Relaxed point defects in Cu10Hg3Zn2Sn5S20 (C2)

Each is one defect in a periodic cell, named by the atoms that it adds and removes. Nearby atoms may have rearranged, and its site needn't be the most stable one. Unless it was free, the lattice is the bulk crystal's, which may come from another functional.

Nb in place of one Cu atom (Cu29Hg9NbS60Sn15Zn6, charge -3, atomic moments summing to 0.8 μB), relaxed in r2SCAN:
120
Lattice="6.1089 -8.263 -0.001 6.1089 8.263 -0.001 -0.2059 0 24.6154" pbc="T T T"
S 2.241 -1.53 0.009
Hg 6.153 -0.106 0.078
Hg 5.993 5.444 0.351
S 10.147 -1.276 0.574
S 4.171 -4.336 0.706
Cu 8.582 -2.737 1.276
Nb 3.117 0.232 1.284
Cu 8.437 2.634 1.321
S 1.381 1.574 1.939
S 6.791 -1.498 2.096
S 6.667 3.863 2.171
Sn 11.029 0.335 2.386
Sn 4.831 -2.907 2.555
Sn 4.675 2.318 2.714
S 9.084 -4.076 3.065
S 8.731 1.197 3.074
S 2.961 -1.467 3.253
Cu 7.161 5.471 3.718
Cu 7.387 -5.392 3.831
Cu 7.086 -0.105 3.873
S 5.695 7.084 4.392
S 5.581 -4.165 4.516
Hg 9.86 -2.592 4.898
S 5.687 1.442 4.852
Hg 9.567 2.656 4.872
Hg 3.669 0.038 5.221
S 7.66 -1.4 5.709
S 1.544 1.489 5.663
S 7.662 4.26 5.679
Cu 5.997 -2.829 6.333
Cu 12.112 0.031 6.284
Cu 6.078 2.89 6.529
S 10.35 1.319 7.006
S 4.27 4.165 7.053
S 4.313 -1.505 7.165
Sn 8.381 0.003 7.539
Sn 2.335 2.798 7.54
Sn 2.287 -2.754 7.594
S 6.493 6.959 8.135
S 6.487 -4.128 8.172
S 6.509 1.415 8.255
Cu 4.721 -5.502 8.712
Cu 4.771 0.031 8.804
Cu 4.764 5.579 8.77
S 9.059 -1.426 9.419
S 2.973 1.323 9.418
S 9.074 4.056 9.454
Zn 7.202 -2.747 9.914
Zn 1.095 0.027 9.912
Zn 7.21 2.774 9.99
S 5.301 -6.938 10.431
S 5.322 -1.438 10.502
S 5.317 4.096 10.465
Cu 3.54 -2.745 11.134
Cu 9.637 0.024 11.1
Cu 3.56 2.759 11.123
S 7.917 -4.108 11.702
S 1.799 -1.344 11.706
S 7.923 1.407 11.761
Sn 5.985 -5.495 12.265
Sn 6.001 0.01 12.331
Sn 5.989 5.523 12.314
S 4.085 -4.099 12.913
S 10.17 -1.344 12.863
S 4.083 1.408 12.917
Cu 8.435 -2.725 13.477
Cu 2.339 0.009 13.495
Cu 8.45 2.799 13.519
S 6.67 -6.917 14.107
S 6.686 -1.407 14.182
S 6.677 4.099 14.168
Zn 10.891 0.037 14.628
Zn 4.8 -2.721 14.692
Zn 4.798 2.775 14.711
S 2.919 -1.435 15.194
S 9.024 1.332 15.195
S 2.928 4.102 15.167
Cu 7.231 -5.418 15.774
Cu 7.244 0.055 15.896
Cu 7.247 5.539 15.891
S 5.482 6.943 16.362
S 5.513 -4.05 16.464
S 5.504 1.442 16.5
Sn 9.699 -2.717 17.049
Sn 9.673 2.823 17.039
Sn 3.585 0.013 17.073
S 1.599 1.362 17.432
S 7.737 -1.39 17.593
S 7.717 4.117 17.609
Cu 5.921 -8.122 18.103
Cu 5.975 -2.681 18.282
Cu 5.99 2.799 18.338
S 10.453 1.546 18.937
S 4.286 4.213 18.934
S 4.328 -1.268 18.985
Hg 2.237 2.697 19.54
Hg 8.423 0.11 19.634
Hg 2.201 -2.675 19.78
S 6.287 7.025 19.814
S 6.375 -4.014 20.093
S 6.361 1.498 20.199
Cu 4.769 5.621 20.74
Cu 4.748 -5.445 20.844
Cu 4.672 0.038 20.884
S 9.131 -1.383 21.548
S 2.902 1.334 21.464
S 3.039 -4.128 21.677
Sn 7.141 -2.721 22.025
Sn 1.03 -0.393 22.107
Sn 7.126 2.806 22.148
S 5.205 -6.969 22.437
S 5.28 4.334 22.545
S 5.153 -1.449 22.569
Cu 3.387 3.074 22.891
Cu 9.665 0.007 23.342
Cu 3.558 -2.853 23.558
S 7.879 -3.988 23.952
S 7.932 1.413 23.998
Hg 6.034 -5.827 24.488
S 4.118 1.647 24.491

Nb in place of one Cu atom (Cu29Hg9NbS60Sn15Zn6, charge -1, atomic moments summing to 0.7 μB), loosely relaxed in r2SCAN:
120
Lattice="6.1089 -8.263 -0.001 6.1089 8.263 -0.001 -0.2059 0 24.6154" pbc="T T T"
Hg 6.033 5.558 0.066
S 10.128 -1.232 0.4
S 4.043 -4.02 0.542
S 4.044 1.499 0.615
Cu 8.517 -2.635 1.141
Cu 2.357 0.04 1.242
Cu 8.489 2.829 1.238
S 6.709 -6.887 1.822
S 6.795 -1.352 1.955
S 6.778 4.142 2.066
Sn 4.833 -2.702 2.431
Sn 10.943 -0.164 2.549
Sn 4.789 2.797 2.556
S 9.04 -3.947 2.938
S 2.814 -1.45 2.934
S 8.958 1.351 2.911
Cu 7.181 -5.213 3.31
Cu 7.281 0.047 3.729
Cu 7.254 5.504 3.885
S 5.609 -3.959 4.384
S 5.592 1.448 4.432
S 1.761 1.52 4.839
Hg 9.646 2.861 4.77
S 5.666 6.855 4.875
Hg 3.683 -0.168 5.021
Hg 9.443 -2.918 5.349
S 7.612 -1.224 5.586
S 7.606 4.09 5.692
Cu 6.08 -2.711 6.328
Nb 0.396 0.345 6.298
Cu 5.909 2.663 6.368
S 10.864 1.619 6.86
S 4.28 -1.471 7.082
S 4.079 3.817 7.137
Sn 8.481 0.214 7.516
Sn 2.333 -2.873 7.579
Sn 2.041 2.351 7.732
S 6.568 -3.983 8.17
S 6.332 1.366 8.196
S 6.578 6.899 8.241
Cu 4.668 5.437 8.699
Cu 4.902 -5.398 8.841
Cu 4.674 -0.054 8.831
S 9.12 -1.42 9.385
S 9.078 3.963 9.435
S 3.043 1.26 9.759
Zn 7.292 -2.706 9.936
Zn 7.127 2.67 9.92
Zn 1.165 -0.024 10.106
S 5.333 -6.957 10.487
S 5.337 -1.496 10.519
S 5.344 4.102 10.475
Cu 3.569 -2.838 11.14
Cu 9.659 -0.016 11.104
Cu 3.631 2.835 11.293
S 7.911 1.372 11.729
S 7.945 -4.084 11.764
S 1.848 -1.438 11.819
Sn 6.042 -5.505 12.317
Sn 5.997 -0.021 12.326
Sn 6.001 5.478 12.354
S 4.099 -4.158 12.946
S 10.212 -1.356 12.924
S 4.121 1.381 13.025
Cu 8.484 -2.745 13.547
Cu 8.45 2.722 13.51
Cu 2.368 -0.015 13.559
S 6.703 -6.943 14.185
S 6.696 -1.432 14.196
S 6.7 4.058 14.211
Zn 4.837 -2.773 14.694
Zn 10.943 -0.015 14.695
Zn 4.844 2.738 14.767
S 9.048 1.288 15.222
S 2.951 -1.47 15.256
S 2.951 4.058 15.25
Cu 7.265 -5.497 15.891
Cu 7.252 0.02 15.889
Cu 7.257 5.523 15.898
S 5.536 -4.088 16.512
S 5.534 6.933 16.518
S 5.546 1.42 16.567
Sn 9.722 2.766 17.042
Sn 9.728 -2.741 17.079
Sn 3.621 0.008 17.078
S 7.743 -1.434 17.594
S 1.643 1.323 17.613
S 7.748 4.073 17.609
Cu 6.001 -2.727 18.309
Cu -0.101 0.019 18.322
Cu 6.007 2.791 18.351
S 4.39 -1.253 19.012
S 10.487 1.497 18.967
S 4.38 4.255 19.015
Hg 8.457 0.053 19.549
Hg 2.367 -2.715 19.573
Hg 2.366 2.774 19.604
S 6.426 -4.031 20.146
S 6.416 1.474 20.182
S 6.42 6.967 20.158
Cu 4.743 -5.424 20.79
Cu 4.748 0.063 20.863
Cu 4.756 5.563 20.872
S 3.039 -4.124 21.594
S 9.128 -1.374 21.552
S 3.031 1.373 21.63
Sn 7.162 -2.712 22.064
Sn 1.051 0.019 22.081
Sn 7.156 2.821 22.076
S 5.172 -6.901 22.47
S 5.192 -1.381 22.578
S 5.185 4.129 22.6
Cu 3.466 -2.68 23.335
Cu 9.542 0.111 23.25
Cu 3.472 2.814 23.38
S 7.879 -4.029 23.969
S 1.786 -1.28 23.999
S 7.903 1.525 23.988
Hg 5.819 -5.493 24.487
Hg 5.866 0.083 24.592

Nb in place of one Cu atom (Cu29Hg9NbS60Sn15Zn6, charge +1, atomic moments summing to 0.8 μB), loosely relaxed in r2SCAN:
120
Lattice="6.1089 -8.263 -0.001 6.1089 8.263 -0.001 -0.2059 0 24.6154" pbc="T T T"
Hg 6.119 -0.078 0.014
Hg 5.862 5.232 0.133
S 3.853 1.276 0.264
S 4.098 -4.031 0.604
S 10.164 -1.249 0.578
Nb 2.24 -0.074 1.169
Cu 8.573 -2.749 1.279
Cu 8.488 2.847 1.276
S 6.651 -6.833 2.029
S 6.872 -1.388 2.053
S 6.96 4.303 2.151
Sn 5.062 2.627 2.41
Sn 4.949 -2.794 2.543
Sn 10.811 -0.025 2.585
S 2.984 4.041 2.937
S 8.921 1.411 3.007
S 3.033 -1.302 3.106
Cu 7.384 -5.45 3.781
Cu 7.266 0.049 3.813
Cu 7.332 5.76 3.861
S 5.65 -4.098 4.453
S 5.563 7.015 4.498
S 5.722 1.531 4.585
Hg 9.681 -2.897 4.98
Hg 9.653 2.772 5.079
Hg 3.716 0.258 5.289
S 7.719 -1.306 5.616
S 1.537 1.492 5.642
S 7.698 4.337 5.63
Cu 6.09 -2.77 6.295
Cu 12.126 0.031 6.346
Cu 6.109 2.867 6.384
S 4.348 -1.455 7.027
S 10.391 1.346 7.037
S 4.309 4.101 7.061
Sn 2.339 -2.709 7.601
Sn 8.426 -0.011 7.553
Sn 2.326 2.781 7.585
S 6.516 -4.082 8.123
S 6.542 1.434 8.14
S 6.519 6.955 8.132
Cu 4.816 0.023 8.743
Cu 4.793 -5.477 8.759
Cu 4.802 5.554 8.77
S 9.107 -1.439 9.41
S 3.009 1.301 9.4
S 9.113 4.073 9.414
Zn 7.216 -2.738 9.934
Zn 1.105 0.024 9.949
Zn 7.23 2.759 9.952
S 5.33 -6.933 10.455
S 5.338 -1.424 10.457
S 5.343 4.076 10.456
Cu 3.585 -2.753 11.133
Cu 9.686 -0.006 11.125
Cu 3.584 2.743 11.121
S 7.941 -4.116 11.698
S 1.829 -1.359 11.706
S 7.946 1.393 11.72
Sn 6.021 -5.506 12.303
Sn 6.025 -0.001 12.313
Sn 6.023 5.504 12.308
S 4.103 -4.118 12.911
S 10.207 -1.372 12.902
S 4.102 1.389 12.911
Cu 8.467 -2.769 13.496
Cu 2.362 -0.01 13.498
Cu 8.473 2.75 13.504
S 6.695 -6.948 14.15
S 6.699 -1.44 14.165
S 6.698 4.069 14.164
Zn 4.821 -2.759 14.689
Zn 10.92 0.006 14.666
Zn 4.822 2.748 14.692
S 2.922 -1.462 15.21
S 9.025 1.295 15.214
S 2.922 4.047 15.213
Cu 7.236 -5.503 15.856
Cu 7.236 0.007 15.875
Cu 7.242 5.513 15.87
S 5.519 -4.093 16.499
S 5.513 1.417 16.51
S 5.511 6.926 16.475
Sn 9.706 -2.743 17.033
Sn 3.595 0.001 17.038
Sn 9.706 2.763 17.034
S 7.72 -1.444 17.591
S 1.594 1.292 17.562
S 7.716 4.058 17.584
Cu 5.979 -2.748 18.298
Cu -0.153 0 18.276
Cu 5.978 2.758 18.315
S 4.354 -1.28 18.975
S 10.462 1.491 18.976
S 4.354 4.245 18.982
Hg 2.343 -2.746 19.533
Hg 8.443 0.032 19.534
Hg 2.3 2.828 19.45
S 6.351 6.922 20.097
S 6.37 -4.055 20.158
S 6.382 1.452 20.169
Cu 4.695 -5.462 20.829
Cu 4.72 0.022 20.824
Cu 4.668 5.565 20.836
S 2.968 1.34 21.472
S 2.982 -4.151 21.606
S 9.093 -1.356 21.612
Sn 0.989 0.023 21.937
Sn 7.135 -2.723 22.046
Sn 7.119 2.76 22.082
S 5.127 -6.935 22.544
S 5.151 -1.41 22.563
S 5.126 4.103 22.558
Cu 3.354 2.797 23.161
Cu 3.464 -2.757 23.359
Cu 9.496 0.07 23.372
S 1.606 -1.472 23.832
S 7.917 -3.998 23.995
S 7.85 1.519 24.062
Hg 5.859 -5.402 24.407

Nb in place of one Cu atom (Cu29Hg9NbS60Sn15Zn6, charge +3, atomic moments summing to 0.7 μB), loosely relaxed in r2SCAN:
120
Lattice="6.1089 -8.263 -0.001 6.1089 8.263 -0.001 -0.2059 0 24.6154" pbc="T T T"
Hg 5.911 5.358 0.024
S 4.083 -4.038 0.595
S 10.178 -1.242 0.564
S 4.198 1.504 0.567
Cu 8.544 -2.701 1.25
Nb 2.404 0.04 1.224
Cu 8.526 2.813 1.26
S 6.719 -6.828 1.997
S 6.84 4.152 2.046
S 6.837 -1.38 2.053
Sn 4.916 -2.798 2.531
Sn 10.863 -0.008 2.557
Sn 4.873 2.817 2.591
S 8.989 -4.123 2.99
S 8.947 1.402 3.005
S 2.946 -1.385 3.09
Cu 7.318 -5.455 3.78
Cu 7.28 0.059 3.802
Cu 7.251 5.62 3.786
S 5.606 -4.097 4.453
S 5.622 1.471 4.475
S 5.569 6.982 4.462
Hg 9.628 -2.757 5.12
Hg 9.624 2.743 5.122
Hg 3.603 0.158 5.317
S 7.628 -1.268 5.624
S 1.509 1.498 5.631
S 7.649 4.283 5.606
Cu 6.049 -2.799 6.305
Cu 12.119 0 6.325
Cu 6.05 2.786 6.323
S 4.316 -1.488 7.039
S 10.386 1.308 7.041
S 4.288 4.064 7.038
Sn 2.283 -2.745 7.584
Sn 8.396 -0.008 7.581
Sn 2.289 2.768 7.592
S 6.479 -4.097 8.127
S 6.494 1.426 8.11
S 6.485 6.935 8.121
Cu 4.765 -5.505 8.769
Cu 4.792 0.001 8.752
Cu 4.774 5.519 8.762
S 9.079 -1.47 9.408
S 2.984 1.281 9.396
S 9.079 4.047 9.403
Zn 7.184 -2.77 9.963
Zn 1.083 -0.007 9.96
Zn 7.186 2.743 9.951
S 5.315 -6.955 10.46
S 5.316 -1.442 10.458
S 5.313 4.063 10.455
Cu 3.558 -2.784 11.124
Cu 9.664 -0.033 11.123
Cu 3.561 2.712 11.122
S 7.929 -4.144 11.706
S 1.818 -1.381 11.708
S 7.927 1.373 11.703
Sn 6.003 -5.523 12.311
Sn 6.004 -0.013 12.311
Sn 6.004 5.492 12.306
S 4.086 -4.131 12.908
S 10.191 -1.386 12.901
S 4.086 1.374 12.911
Cu 8.46 -2.791 13.495
Cu 2.352 -0.03 13.498
Cu 8.46 2.728 13.491
S 6.697 -6.957 14.155
S 6.699 -1.449 14.154
S 6.696 4.061 14.155
Zn 4.829 -2.772 14.683
Zn 10.931 -0.015 14.664
Zn 4.829 2.734 14.686
S 2.931 -1.473 15.207
S 9.036 1.28 15.196
S 2.93 4.031 15.205
Cu 7.25 -5.52 15.864
Cu 7.25 -0.008 15.861
Cu 7.247 5.503 15.859
S 5.534 -4.101 16.492
S 5.531 1.406 16.498
S 5.526 6.918 16.478
Sn 9.72 -2.757 17.024
Sn 3.613 -0.006 17.033
Sn 9.721 2.753 17.018
S 7.727 -1.461 17.573
S 1.614 1.286 17.577
S 7.727 4.047 17.569
Cu 5.993 -2.76 18.296
Cu -0.137 -0.009 18.282
Cu 5.996 2.747 18.3
S 4.384 -1.267 18.982
S 10.48 1.495 18.97
S 4.383 4.241 18.975
Hg 2.386 -2.748 19.483
Hg 8.477 0.016 19.49
Hg 2.366 2.788 19.471
S 6.407 -4.08 20.143
S 6.398 6.926 20.114
S 6.416 1.444 20.152
Cu 4.707 -5.448 20.818
Cu 4.741 0.05 20.824
Cu 4.708 5.557 20.814
S 3.01 -4.116 21.603
S 9.129 -1.366 21.587
S 3.027 1.371 21.577
Sn 7.18 -2.748 22.02
Sn 1.032 0.046 21.951
Sn 7.166 2.767 22.044
S 5.15 -6.931 22.532
S 5.18 -1.422 22.544
S 5.169 4.101 22.539
Cu 9.533 0.055 23.327
Cu 3.456 2.782 23.301
Cu 3.477 -2.738 23.368
S 1.724 -1.342 23.927
S 7.942 -4.004 24.006
S 7.909 1.522 24.024
Hg 5.873 -5.388 24.368
Hg 6.093 -0.172 24.514
